Computed properties of BeSc2P2Te (P-6m2)

This crystal was modelled from BeSc2P2Se (P-6m2; itself a randomly generated crystal) by replacing Se by Te.

We optimised the atoms and lattice with plane-wave PBE in Quantum ESPRESSO, keeping the symmetry. We then ran G0W0@PBE (VASP) on the result. For comparison we relaxed it with the machine-learned potential PET-OMat-S.

Computing times, on virtual CPUs of a shared server
Method | k-points | One run
PBE (Quantum ESPRESSO) | 8×8×3 | 2.7 min on 1 CPU
r2SCAN (GPAW) | 8×8×3 | not given
HSE06 (VASP) | 4×4×2 | not given
G0W0@PBE (VASP) | 4×4×1 | not given
PET-OMat-S | n/a | under 1 s on 1 CPU
One run is the wall time to compute the 6-atom cell from scratch, at fixed geometry with those k-points, plus any analysis of its bands, orbitals and charges, which differs between methods.

A machine-learned potential finds that this structure, once disturbed, distorts and gains at least 123 meV per atom. The G0W0@PBE k-mesh misses a band edge, which was reached by a step of 0.19 eV along the PBE bands. Spin-orbit coupling is left out of the properties listed below, though the crystal holds Te. The formation energy's elemental references include orthorhombic P.

The crystal is hexagonal (P-6m2). Its primitive cell in POSCAR format:
BeSc2P2Te
1.0
4.0812 0 0
-2.0406 3.5344 0
0 0 10.0953
Be P Sc Te
1 2 2 1
Direct
0.6667 0.3333 0.5
0.6667 0.3333 0.3027
0.6667 0.3333 0.6973
0.3333 0.6667 0.1946
0.3333 0.6667 0.8054
0 0 0

Sc has 3 P at 2.60 and 3 Te at 3.07 Å.

At 0 K, PBE finds it unstable against strain.

Band gap (eV): PBE gives 0.41, G0W0@PBE gives 1.34
Formation energy (eV/atom): PBE gives −0.801, PET-OMat-S gives −0.801
Volume per atom (Å³): PBE gives 24.27, PET-OMat-S gives 24.21
Highest TO phonon at Γ (cm⁻¹): PBE gives 890, PET-OMat-S gives 893

In PBE the gap is indirect; the valence edge is mainly Te p and P p; the conduction edge is mainly Sc d.